Relaxed structures from a DFT study of a Si dangling bond (backed by three O) near the interface of SiO2 on the polar faces of 4H-SiC

They can include metastable forms and reference structures, such as a clean host or a free molecule. Learned potentials proposed many of the starting structures, and made any amorphous part.

A reaction's end (C91ClH9O64Si120), relaxed in r2SCAN:
285
Lattice="11.0972 0 0 -0.4268 11.089 0 -0.8096 0.6209 25.9901" pbc="T T T"
C 4.076 4.629 0.515
C 3.183 7.625 0.626
C 7.972 1.04 0.735
C 4.945 1.629 0.652
C 0.983 5.301 0.725
C 6.169 6.861 0.7
C 8.287 9.026 0.7
C 10.862 0.112 0.76
C 1.899 2.382 0.76
C 10.025 3.051 0.782
C 7.045 3.889 0.779
C 9.194 6.067 0.817
C 0.195 8.289 0.801
C 5.315 9.815 0.783
C 2.329 10.561 0.757
Si 3.639 2.894 1.239
Si 2.767 5.852 1.169
Si 6.608 2.174 1.349
Si 5.752 5.129 1.298
Si 4.89 8.084 1.333
Si 1.908 8.819 1.341
Si 7.045 10.32 1.268
Si 1.471 0.661 1.378
Si 0.617 3.579 1.381
Si 8.75 4.317 1.39
Si -0.213 6.586 1.434
Si 7.864 7.321 1.352
Si 9.995 9.5 1.374
Si 4.045 11.04 1.363
Si 9.645 1.365 1.492
C 2.764 5.844 3.125
C 6.608 2.152 3.237
C 3.633 2.898 3.166
C 5.743 5.113 3.198
C 7.888 7.321 3.235
C 4.891 8.073 3.217
C 1.918 8.806 3.231
C 7.047 10.313 3.191
C 4.048 11.036 3.242
C 1.481 0.67 3.259
C 9.615 1.389 3.328
C 0.632 3.611 3.26
C 8.749 4.357 3.263
C -0.208 6.573 3.288
C 10.013 9.523 3.257
Si 5.324 3.388 3.845
Si 2.354 4.127 3.821
Si 4.462 6.342 3.824
Si 6.605 8.573 3.837
Si 6.184 0.43 3.861
Si 3.198 1.179 3.858
Si 0.223 1.897 3.92
Si 8.312 2.634 3.891
Si 10.459 4.846 3.892
Si 7.452 5.596 3.856
Si 1.511 7.074 3.851
Si 9.595 7.806 3.888
Si 3.62 9.308 3.866
Si 0.632 10.028 3.879
Si 8.74 10.753 3.897
C 5.328 3.384 5.746
C 2.358 4.129 5.735
C 7.457 5.599 5.748
C 4.469 6.347 5.73
C 1.508 7.077 5.748
C 6.605 8.569 5.738
C 6.185 0.421 5.755
C 3.199 1.176 5.761
C 0.215 1.901 5.795
C 8.312 2.635 5.772
C 10.458 4.853 5.771
C 9.6 7.811 5.771
C 3.622 9.307 5.761
C 0.636 10.033 5.775
C 8.739 10.759 5.779
Si 1.496 0.673 6.405
Si 9.594 1.4 6.389
Si 6.601 2.142 6.381
Si 3.628 2.897 6.389
Si 0.655 3.633 6.384
Si 8.743 4.365 6.377
Si 5.745 5.115 6.365
Si 2.778 5.848 6.385
Si -0.201 6.582 6.374
Si 7.88 7.332 6.366
Si 4.9 8.071 6.374
Si 1.923 8.802 6.391
Si 10.025 9.536 6.401
Si 7.03 10.282 6.398
Si 4.052 11.03 6.393
C 5.743 5.119 8.249
C 7.878 7.34 8.243
C 1.495 0.678 8.295
C 9.593 1.399 8.262
C 6.598 2.135 8.266
C 3.63 2.894 8.29
C 0.66 3.636 8.263
C 8.747 4.365 8.255
C 2.776 5.849 8.284
C -0.196 6.589 8.251
C 4.903 8.071 8.27
C 1.923 8.804 8.283
C 10.027 9.543 8.285
C 7.031 10.288 8.291
C 4.051 11.029 8.291
Si 7.009 3.867 8.847
Si 9.179 6.122 8.835
Si 7.89 0.926 8.923
Si 4.899 1.661 8.945
Si 1.927 2.41 8.931
Si 10.055 3.115 8.858
Si 4.05 4.617 8.925
Si 1.07 5.355 8.917
Si 6.181 6.839 8.896
Si 3.205 7.574 8.922
Si 0.213 8.309 8.906
Si 8.313 9.054 8.91
Si 5.325 9.792 8.928
Si 2.348 10.531 8.92
Si -0.648 11.275 8.914
C 10.068 3.106 10.72
C 7.001 3.86 10.699
C 9.179 6.13 10.685
C 7.894 0.933 10.835
C 1.926 2.421 10.838
C 4.056 4.62 10.835
C 1.07 5.353 10.828
C 6.184 6.839 10.795
C 3.21 7.578 10.83
C 0.209 8.305 10.796
C 8.312 9.056 10.806
C 5.327 9.793 10.833
C 2.344 10.534 10.808
C -0.651 11.285 10.806
C 4.897 1.662 10.876
Si 8.749 4.365 11.117
Si 1.49 0.686 11.418
Si 5.788 5.104 11.406
Si -0.239 6.572 11.408
Si 7.899 7.31 11.401
Si 1.911 8.809 11.424
Si 10.031 9.554 11.405
Si 9.604 1.436 11.463
Si 6.622 2.175 11.463
Si 3.619 2.913 11.514
Si 0.621 3.633 11.466
Si 2.782 5.855 11.468
Si 4.92 8.069 11.475
Si 7.037 10.29 11.453
Si 4.038 11.009 11.485
C 8.756 4.351 12.841
C 1.495 0.69 13.274
C 5.833 5.094 13.291
C -0.265 6.545 13.311
C 7.92 7.283 13.298
C 1.892 8.808 13.296
C 10.034 9.571 13.274
C 7.038 10.292 13.343
C 9.602 1.464 13.442
C 6.637 2.19 13.398
C 0.582 3.638 13.42
C 2.801 5.872 13.377
C 4.94 8.065 13.42
C 4.037 10.992 13.405
C 3.601 2.936 13.484
Si 7.656 5.451 13.818
Si 8.374 2.891 13.899
Si 10.213 4.806 13.868
Si 4.572 6.31 13.947
Si 1.439 7.087 13.911
Si 9.616 7.827 13.859
Si 0.635 10.058 13.896
Si 8.748 10.79 13.944
Si 6.184 0.441 13.976
Si 3.182 1.159 13.973
Si 0.244 1.886 14.002
Si 5.369 3.427 13.987
Si 6.684 8.54 13.984
Si 3.572 9.228 14.028
Si 2.259 4.211 14.062
C 8.739 4.42 15.167
H 1.284 7.165 15.359
O 9.568 7.958 15.488
O 0.687 10.228 15.543
O 6.056 0.459 15.591
O 2.98 1.037 15.604
O 5.548 3.644 15.622
O 4.798 6.17 15.584
O 7.02 8.577 15.616
O 3.324 8.942 15.636
O 8.759 10.534 15.576
O 0.453 1.678 15.662
O 1.98 4.514 15.678
Si 8.522 9.022 16.148
Si 1.552 0.56 16.232
H 8.723 4.459 16.253
Si 5.186 4.919 16.555
H 10.399 1.733 17.065
Si 2.4 5.133 17.125
Si 3.109 8.275 17.108
Si 6.23 0.778 17.151
O 2.456 6.765 17.157
O 7.442 1.831 17.313
O 3.87 4.54 17.409
O 6.236 5.3 17.727
O 4.587 8.24 17.73
O 8.82 8.966 17.708
O 1.673 0.443 17.83
O 4.885 1.466 17.762
O 10.012 1.493 17.92
O 6.125 10.448 17.868
O 2.123 9.155 18.042
Si 8.623 2.137 18.378
O 1.506 4.579 18.359
O 8.769 3.755 18.527
H 0.955 7.203 18.531
Si 5.615 9.1 18.619
O 8.867 6.456 18.677
Si 8.428 7.994 18.936
Si 1.473 10.345 18.944
O 6.817 8.112 19.017
Si 4.527 2.203 19.162
O 2.96 2.57 19.282
Si 5.915 5.009 19.319
O 0.337 7.334 19.253
O 5.435 3.489 19.449
Si 8.729 5.063 19.485
Si 1.841 3.655 19.67
O 0.042 10.146 19.651
O 8.172 1.412 19.757
H 0.72 6.873 20.008
O 4.868 9.576 19.955
O 0.475 2.954 20.193
O 7.264 5.141 20.18
Cl 4.58 6.278 20.151
O 2.504 10.651 20.18
O 4.949 1.165 20.316
O 9.045 8.601 20.286
O 9.831 4.88 20.648
Si 4.056 10.754 20.674
Si -0.99 9.697 20.805
O 2.363 4.547 20.942
Si 8.655 1.136 21.271
Si -0.55 3.577 21.304
O 9.254 10.972 21.349
O 9.462 2.475 21.725
O 1.062 6.633 21.811
O -0.179 9.005 22.035
O 7.328 0.904 22.191
Si 1.62 5.162 22.244
O 4.514 10.634 22.225
O 0.356 4.16 22.541
Si 0.207 7.634 22.768
Si 5.616 11.494 23.063
O 9.967 6.811 23.212
O 2.504 5.438 23.565
O 5.214 1.538 23.832
O 1.161 7.919 24.049
O 8.833 4.467 24.103
O 4.171 3.695 24.244
O 9.77 2.034 24.315
O 5.075 5.995 24.31
O 3.95 8.194 24.268
O 6.691 8.238 24.28
O 2.397 10.125 24.335
O 8.721 10.374 24.336
O 6.17 10.641 24.306
O 0.01 11.242 24.331
O 2.625 1.599 24.374
Si 9.593 5.882 24.475
Si 3.696 5.158 24.63
Si 4.091 2.196 24.758
Si 5.329 7.515 24.82
Si 2.456 8.57 24.768
Si 7.329 9.665 24.836
Si 1.508 11.328 24.905
Si 9.642 11.628 24.885
Si 8.804 3.125 25.044
O 7.45 2.145 25.325
O -0.087 5.668 25.284
O 8.557 6.77 25.359
H 1.009 3.015 25.654
H 6.267 4.498 25.674
H -0.634 8.863 25.696
H 4.473 10.448 25.68

A reaction's end (C91ClH9O64Si120), relaxed in r2SCAN:
285
Lattice="11.0972 0 0 -0.4268 11.089 0 -0.8096 0.6209 25.9901" pbc="T T T"
C 4.065 4.634 0.514
C 4.944 1.637 0.649
C 3.178 7.63 0.632
C 7.971 1.05 0.741
C 0.983 5.306 0.728
C 6.158 6.867 0.725
C 8.289 9.054 0.734
C 10.865 0.122 0.771
C 1.896 2.387 0.762
C 10.022 3.06 0.785
C 7.041 3.896 0.785
C 9.193 6.075 0.815
C 0.19 8.299 0.807
C 5.316 9.821 0.79
C 2.329 10.565 0.761
Si 3.635 2.9 1.238
Si 2.763 5.858 1.176
Si 5.745 5.135 1.304
Si 4.885 8.091 1.342
Si 1.904 8.824 1.346
Si 7.042 10.334 1.288
Si 1.472 0.668 1.384
Si 6.606 2.182 1.352
Si 0.615 3.585 1.384
Si 8.746 4.326 1.393
Si -0.216 6.592 1.434
Si 7.861 7.332 1.353
Si 9.996 9.513 1.391
Si 4.045 11.047 1.365
Si 9.644 1.374 1.497
C 2.761 5.849 3.129
C 6.603 2.156 3.239
C 3.63 2.902 3.166
C 5.737 5.115 3.203
C 7.887 7.325 3.237
C 4.886 8.079 3.225
C 1.915 8.812 3.235
C 7.042 10.321 3.203
C 4.044 11.042 3.245
C 1.479 0.674 3.264
C 9.612 1.395 3.332
C 0.628 3.615 3.263
C 8.745 4.362 3.265
C -0.21 6.578 3.289
C 10.013 9.529 3.268
Si 5.319 3.392 3.847
Si 2.35 4.131 3.822
Si 4.458 6.347 3.828
Si 6.601 8.576 3.841
Si 6.179 0.436 3.867
Si 3.195 1.184 3.86
Si 0.22 1.902 3.922
Si 8.308 2.639 3.892
Si 10.455 4.85 3.892
Si 7.448 5.601 3.857
Si 1.507 7.078 3.853
Si 9.592 7.81 3.891
Si 3.616 9.313 3.869
Si 0.63 10.033 3.885
Si 8.736 10.758 3.903
C 5.322 3.386 5.747
C 2.353 4.131 5.735
C 7.451 5.601 5.749
C 4.463 6.349 5.732
C 1.503 7.079 5.75
C 6.6 8.571 5.74
C 6.178 0.424 5.759
C 3.194 1.179 5.763
C 0.21 1.903 5.796
C 8.306 2.638 5.772
C 10.453 4.855 5.771
C 9.595 7.813 5.773
C 3.617 9.31 5.764
C 0.632 10.036 5.779
C 8.734 10.761 5.783
Si 1.491 0.675 6.406
Si 9.588 1.402 6.389
Si 6.595 2.144 6.381
Si 3.622 2.899 6.389
Si 0.649 3.635 6.383
Si 8.737 4.367 6.375
Si 5.739 5.117 6.364
Si 2.772 5.85 6.384
Si -0.206 6.584 6.374
Si 7.875 7.333 6.366
Si 4.894 8.073 6.374
Si 1.917 8.804 6.393
Si 10.021 9.538 6.402
Si 7.024 10.284 6.399
Si 4.046 11.032 6.394
C 5.736 5.119 8.247
C 7.872 7.339 8.242
C 1.488 0.678 8.295
C 9.587 1.399 8.261
C 6.591 2.135 8.264
C 3.622 2.893 8.288
C 0.653 3.635 8.262
C 8.741 4.365 8.252
C 2.768 5.849 8.283
C -0.203 6.589 8.25
C 4.896 8.071 8.269
C 1.916 8.804 8.283
C 10.021 9.543 8.286
C 7.024 10.287 8.29
C 4.044 11.028 8.29
Si 7.002 3.866 8.842
Si 9.172 6.122 8.832
Si 7.884 0.925 8.919
Si 4.892 1.66 8.942
Si 1.919 2.409 8.928
Si 10.048 3.114 8.855
Si 4.043 4.616 8.921
Si 1.062 5.354 8.915
Si 6.173 6.839 8.893
Si 3.198 7.573 8.921
Si 0.207 8.308 8.905
Si 8.306 9.053 8.908
Si 5.318 9.791 8.926
Si 2.34 10.53 8.919
Si -0.655 11.274 8.912
C 10.059 3.103 10.716
C 6.994 3.857 10.693
C 9.17 6.127 10.681
C 7.887 0.929 10.829
C 1.916 2.417 10.835
C 4.046 4.617 10.829
C 1.06 5.35 10.824
C 6.175 6.838 10.791
C 3.202 7.575 10.827
C 0.201 8.302 10.795
C 8.305 9.052 10.802
C 5.318 9.791 10.83
C 2.335 10.532 10.807
C -0.659 11.282 10.804
C 4.889 1.658 10.871
Si 8.741 4.362 11.111
Si 1.48 0.682 11.416
Si 5.78 5.1 11.396
Si -0.249 6.568 11.404
Si 7.89 7.307 11.397
Si 1.903 8.806 11.423
Si 10.022 9.55 11.403
Si 7.029 10.286 11.446
Si 9.596 1.433 11.458
Si 6.615 2.171 11.453
Si 3.609 2.909 11.504
Si 0.611 3.628 11.462
Si 2.772 5.851 11.46
Si 4.911 8.068 11.471
Si 4.029 11.006 11.482
C 8.747 4.346 12.835
C 1.485 0.684 13.274
C 5.823 5.087 13.277
C -0.276 6.54 13.306
C 7.908 7.278 13.294
C 1.883 8.803 13.295
C 10.024 9.566 13.272
C 7.03 10.286 13.334
C 9.593 1.46 13.438
C 6.629 2.183 13.383
C 0.571 3.631 13.414
C 2.789 5.866 13.367
C 4.928 8.062 13.416
C 4.027 10.988 13.403
C 3.59 2.928 13.468
Si 7.644 5.445 13.81
Si 8.363 2.886 13.89
Si 10.203 4.8 13.862
Si 4.56 6.304 13.928
Si 1.428 7.081 13.905
Si 9.605 7.822 13.855
Si 0.625 10.051 13.894
Si 8.738 10.786 13.936
Si 6.178 0.435 13.961
Si 3.171 1.153 13.969
Si 0.234 1.88 14.002
Si 5.357 3.416 13.963
Si 2.25 4.202 14.046
Si 6.673 8.534 13.977
Si 3.561 9.224 14.032
C 8.726 4.414 15.159
H 1.266 7.158 15.352
O 9.555 7.956 15.485
O 0.678 10.218 15.542
O 6.07 0.448 15.576
O 2.968 1.034 15.602
O 5.527 3.618 15.596
O 4.789 6.16 15.56
O 7.009 8.576 15.61
O 3.31 8.952 15.644
O 8.748 10.535 15.57
O 0.44 1.665 15.666
O 1.976 4.489 15.661
Si 8.51 9.023 16.14
Si 1.543 0.549 16.23
H 8.707 4.453 16.245
Si 5.179 4.903 16.515
Si 6.24 0.752 17.136
H 10.398 1.705 17.085
Si 2.402 5.132 17.094
O 2.462 6.745 17.103
Si 3.084 8.25 17.104
O 7.441 1.817 17.318
O 3.872 4.531 17.388
O 6.267 5.275 17.648
O 4.879 1.411 17.742
O 4.563 8.211 17.729
O 8.814 8.974 17.701
O 6.144 10.416 17.84
O 1.24 11.505 17.832
O 10.009 1.482 17.943
O 2.092 9.097 18.065
O 1.506 4.585 18.331
Si 8.62 2.15 18.375
O 8.791 3.771 18.486
Si 5.607 9.076 18.585
O 8.982 6.482 18.686
Si 8.419 7.991 18.919
O 6.805 8.057 18.95
Si 1.486 10.318 18.941
Si 4.556 2.179 19.133
Si 5.917 4.975 19.226
O 3.002 2.602 19.277
O 5.51 3.436 19.38
Si 8.745 5.07 19.455
Si 1.883 3.692 19.641
O 0.071 10.018 19.647
O 8.164 1.476 19.776
O 4.753 5.953 19.807
O 4.864 9.574 19.915
O 7.26 5.18 20.085
O 0.543 2.99 20.203
H 3.983 5.54 20.232
O 2.512 10.654 20.171
O 4.964 1.157 20.302
O 9.058 8.586 20.263
O 9.826 4.866 20.635
Si 4.071 10.747 20.661
Si -1.002 9.692 20.811
O 2.458 4.668 20.862
H 5.523 6.983 20.939
Si 8.671 1.168 21.276
Si -0.507 3.598 21.297
O 9.254 10.987 21.3
O 9.535 2.473 21.733
O 1.074 6.703 21.751
Cl 6.217 7.547 21.889
O -0.223 9.028 22.07
O 7.353 0.934 22.206
Si 1.665 5.255 22.183
O 4.535 10.646 22.209
O 0.436 4.214 22.488
Si 0.213 7.646 22.757
Si 5.628 11.507 23.06
O 9.994 6.791 23.202
O 2.564 5.511 23.5
O 5.22 1.552 23.826
O 1.167 7.923 24.041
O 8.856 4.462 24.095
O 4.124 3.698 24.227
O 9.784 2.042 24.326
O 3.957 8.188 24.289
O 2.403 10.123 24.34
O 6.172 10.64 24.296
O 0.012 11.242 24.338
O 2.628 1.591 24.371
O 5.094 5.981 24.37
O 6.73 8.247 24.427
O 8.722 10.393 24.354
Si 9.617 5.875 24.473
Si 3.693 5.172 24.627
Si 4.088 2.201 24.753
Si 5.336 7.514 24.848
Si 2.46 8.568 24.774
Si 7.334 9.7 24.881
Si 1.512 11.324 24.91
Si 9.65 11.638 24.9
Si 8.81 3.129 25.049
O 7.456 2.146 25.328
O -0.063 5.66 25.284
O 8.588 6.759 25.361
H 1.006 3.016 25.657
H 6.263 4.506 25.68
H -0.641 8.877 25.702
H 4.479 10.453 25.687

A reaction's end (C91ClH9O64Si120), relaxed in r2SCAN:
285
Lattice="11.0972 0 0 -0.4268 11.089 0 -0.8096 0.6209 25.9901" pbc="T T T"
C 4.056 4.628 0.506
C 4.926 1.631 0.645
C 3.167 7.627 0.62
C 7.952 1.041 0.728
C 0.973 5.305 0.729
C 6.152 6.86 0.694
C 8.27 9.025 0.696
C 10.843 0.112 0.753
C 1.878 2.382 0.753
C 10.002 3.051 0.764
C 7.027 3.889 0.771
C 9.182 6.069 0.811
C 0.179 8.289 0.796
C 5.297 9.815 0.779
C 2.31 10.562 0.752
Si 3.618 2.893 1.233
Si 2.751 5.855 1.17
Si 6.591 2.174 1.345
Si 5.735 5.128 1.291
Si 7.85 7.32 1.346
Si 4.873 8.085 1.328
Si 1.891 8.819 1.336
Si 7.028 10.321 1.262
Si 1.45 0.661 1.372
Si 0.595 3.579 1.37
Si 8.734 4.317 1.379
Si -0.228 6.587 1.434
Si 9.978 9.5 1.368
Si 4.027 11.04 1.358
Si 9.627 1.368 1.479
C 2.749 5.845 3.123
C 6.589 2.152 3.231
C 3.615 2.898 3.159
C 5.725 5.112 3.191
C 7.872 7.319 3.229
C 4.875 8.072 3.212
C 1.902 8.806 3.226
C 7.03 10.312 3.185
C 4.03 11.036 3.237
C 1.463 0.669 3.253
C 9.597 1.389 3.318
C 0.613 3.61 3.252
C 8.732 4.357 3.255
C -0.224 6.574 3.286
C 9.996 9.522 3.251
Si 5.305 3.387 3.839
Si 2.335 4.126 3.815
Si 7.435 5.595 3.849
Si 4.446 6.342 3.821
Si 1.494 7.073 3.847
Si 6.588 8.572 3.831
Si 6.167 0.429 3.855
Si 3.179 1.178 3.852
Si 0.204 1.897 3.912
Si 8.295 2.634 3.883
Si 10.441 4.845 3.885
Si 9.578 7.806 3.883
Si 3.603 9.307 3.86
Si 0.615 10.027 3.874
Si 8.722 10.753 3.89
C 6.167 0.419 5.749
C 5.31 3.383 5.74
C 2.34 4.127 5.729
C 7.44 5.597 5.742
C 4.452 6.345 5.726
C 1.491 7.075 5.744
C 6.588 8.567 5.732
C 3.181 1.175 5.756
C 0.198 1.899 5.788
C 8.294 2.634 5.765
C 10.44 4.851 5.765
C 9.582 7.809 5.766
C 3.605 9.305 5.756
C 0.619 10.031 5.77
C 8.722 10.757 5.773
Si 1.478 0.671 6.399
Si 9.576 1.398 6.383
Si 6.583 2.14 6.375
Si 3.61 2.895 6.383
Si 0.637 3.631 6.378
Si 8.725 4.363 6.37
Si 5.728 5.113 6.359
Si 2.76 5.846 6.379
Si -0.219 6.58 6.369
Si 7.862 7.329 6.361
Si 4.883 8.069 6.369
Si 1.905 8.8 6.387
Si 10.008 9.534 6.395
Si 7.013 10.28 6.392
Si 4.035 11.028 6.387
C 8.73 4.362 8.248
C 5.725 5.116 8.244
C -0.214 6.586 8.246
C 7.861 7.337 8.238
C 1.478 0.675 8.29
C 9.576 1.396 8.257
C 6.58 2.132 8.259
C 3.612 2.891 8.284
C 0.643 3.632 8.258
C 2.758 5.846 8.279
C 4.886 8.068 8.265
C 1.906 8.801 8.278
C 10.01 9.54 8.28
C 7.013 10.285 8.285
C 4.034 11.026 8.285
Si 6.992 3.863 8.84
Si 9.161 6.119 8.829
Si 7.873 0.923 8.916
Si 4.882 1.657 8.94
Si 1.909 2.406 8.926
Si 10.038 3.112 8.852
Si 4.033 4.613 8.92
Si 1.052 5.351 8.912
Si 6.163 6.836 8.891
Si 3.188 7.57 8.918
Si 0.196 8.306 8.901
Si 8.295 9.051 8.904
Si 5.308 9.789 8.922
Si 2.33 10.528 8.915
Si -0.665 11.271 8.908
C 10.051 3.102 10.714
C 6.984 3.855 10.693
C 9.162 6.125 10.679
C 7.878 0.928 10.829
C 1.908 2.416 10.834
C 4.038 4.615 10.83
C 1.052 5.348 10.823
C 6.166 6.835 10.789
C 3.193 7.573 10.825
C 0.192 8.301 10.791
C 8.295 9.051 10.8
C 5.309 9.789 10.828
C 2.326 10.53 10.804
C -0.668 11.281 10.801
C 4.88 1.657 10.871
Si 8.732 4.361 11.11
Si 1.472 0.681 11.414
Si 5.771 5.099 11.399
Si -0.257 6.567 11.403
Si 7.882 7.305 11.395
Si 1.895 8.805 11.421
Si 10.013 9.549 11.4
Si 7.02 10.285 11.446
Si 9.587 1.432 11.457
Si 6.605 2.17 11.457
Si 3.601 2.908 11.508
Si 0.604 3.628 11.462
Si 2.764 5.849 11.464
Si 4.902 8.065 11.47
Si 4.021 11.004 11.481
C 8.739 4.346 12.835
C 1.478 0.684 13.272
C 5.816 5.087 13.282
C -0.283 6.54 13.306
C 7.902 7.278 13.293
C 1.876 8.802 13.294
C 10.016 9.566 13.269
C 7.021 10.286 13.337
C 9.586 1.46 13.437
C 6.62 2.183 13.391
C 0.565 3.632 13.418
C 2.783 5.865 13.374
C 4.922 8.06 13.416
C 4.019 10.986 13.402
C 3.584 2.929 13.478
Si 7.637 5.446 13.81
Si 8.357 2.886 13.892
Si 10.196 4.8 13.862
Si 4.555 6.305 13.938
Si 1.421 7.081 13.908
Si 9.599 7.822 13.853
Si 0.618 10.051 13.891
Si 8.731 10.786 13.936
Si 6.167 0.434 13.969
Si 3.165 1.152 13.969
Si 0.227 1.879 14.001
Si 5.352 3.42 13.978
Si 6.666 8.534 13.978
Si 3.554 9.222 14.031
Si 2.243 4.203 14.06
C 8.721 4.415 15.159
H 1.261 7.157 15.356
O 9.549 7.955 15.484
O 0.67 10.216 15.539
O 6.045 0.447 15.585
O 2.963 1.029 15.602
O 5.533 3.635 15.613
O 4.791 6.165 15.572
O 7.003 8.575 15.612
O 3.306 8.941 15.642
O 8.743 10.534 15.57
O 0.434 1.664 15.663
O 1.971 4.49 15.677
Si 8.505 9.022 16.139
Si 1.536 0.547 16.228
H 8.703 4.453 16.245
Si 5.171 4.914 16.54
Si 6.23 0.764 17.144
H 10.394 1.716 17.083
Si 2.39 5.125 17.121
O 2.469 6.742 17.116
Si 3.094 8.246 17.107
O 7.444 1.819 17.296
O 3.865 4.532 17.406
O 6.234 5.311 17.699
O 4.579 8.232 17.727
O 8.807 8.971 17.702
O 4.89 1.448 17.765
O 1.234 11.502 17.827
O 10.006 1.492 17.941
O 6.135 10.432 17.858
O 2.103 9.097 18.064
Si 8.609 2.142 18.371
O 1.493 4.575 18.356
O 8.757 3.768 18.489
Si 5.61 9.09 18.609
O 8.967 6.477 18.677
Si 8.423 7.993 18.925
Si 1.487 10.316 18.933
O 6.815 8.09 19.01
Si 4.541 2.204 19.16
O 2.975 2.58 19.275
Si 5.917 5.013 19.286
O 5.467 3.486 19.419
Si 8.751 5.067 19.454
O 0.069 10.004 19.627
Si 1.848 3.659 19.666
O 8.139 1.45 19.758
O 4.873 9.578 19.946
O 7.279 5.195 20.132
Cl 4.585 6.262 20.149
O 0.488 2.945 20.192
O 2.507 10.654 20.166
O 4.952 1.169 20.32
O 9.073 8.563 20.276
O 9.824 4.856 20.631
Si 4.059 10.755 20.668
Si -0.992 9.688 20.803
O 2.373 4.549 20.935
Si 8.64 1.139 21.262
Si -0.542 3.564 21.299
O 9.262 10.983 21.275
O 9.476 2.458 21.722
O 1.051 6.658 21.765
O -0.198 9.027 22.054
O 7.343 0.809 22.18
H 6.942 4.426 22.19
Si 1.608 5.195 22.208
O 4.504 10.624 22.22
O 0.356 4.178 22.523
O 6.656 3.611 22.615
Si 0.21 7.638 22.747
H 5.78 3.799 22.97
Si 5.608 11.485 23.06
O 9.972 6.821 23.204
O 2.495 5.449 23.539
O 5.179 1.516 23.828
O 1.163 7.921 24.03
O 8.875 4.486 24.1
O 4.159 3.695 24.227
O 9.73 2.028 24.304
O 5.052 5.995 24.298
O 3.94 8.202 24.264
O 6.679 8.232 24.274
O 2.381 10.133 24.332
O 8.703 10.369 24.327
O 6.146 10.636 24.317
O -0.012 11.25 24.324
O 2.597 1.609 24.374
Si 9.612 5.899 24.476
Si 3.666 5.162 24.621
Si 4.069 2.19 24.755
Si 5.314 7.515 24.816
Si 2.445 8.576 24.762
Si 7.312 9.662 24.832
Si 1.485 11.332 24.9
Si 9.617 11.63 24.878
Si 8.763 3.132 25.014
O 7.412 2.148 25.319
O -0.071 5.693 25.285
O 8.564 6.782 25.355
H 0.989 3.013 25.648
H 6.251 4.494 25.667
H -0.651 8.861 25.691
H 4.456 10.448 25.677
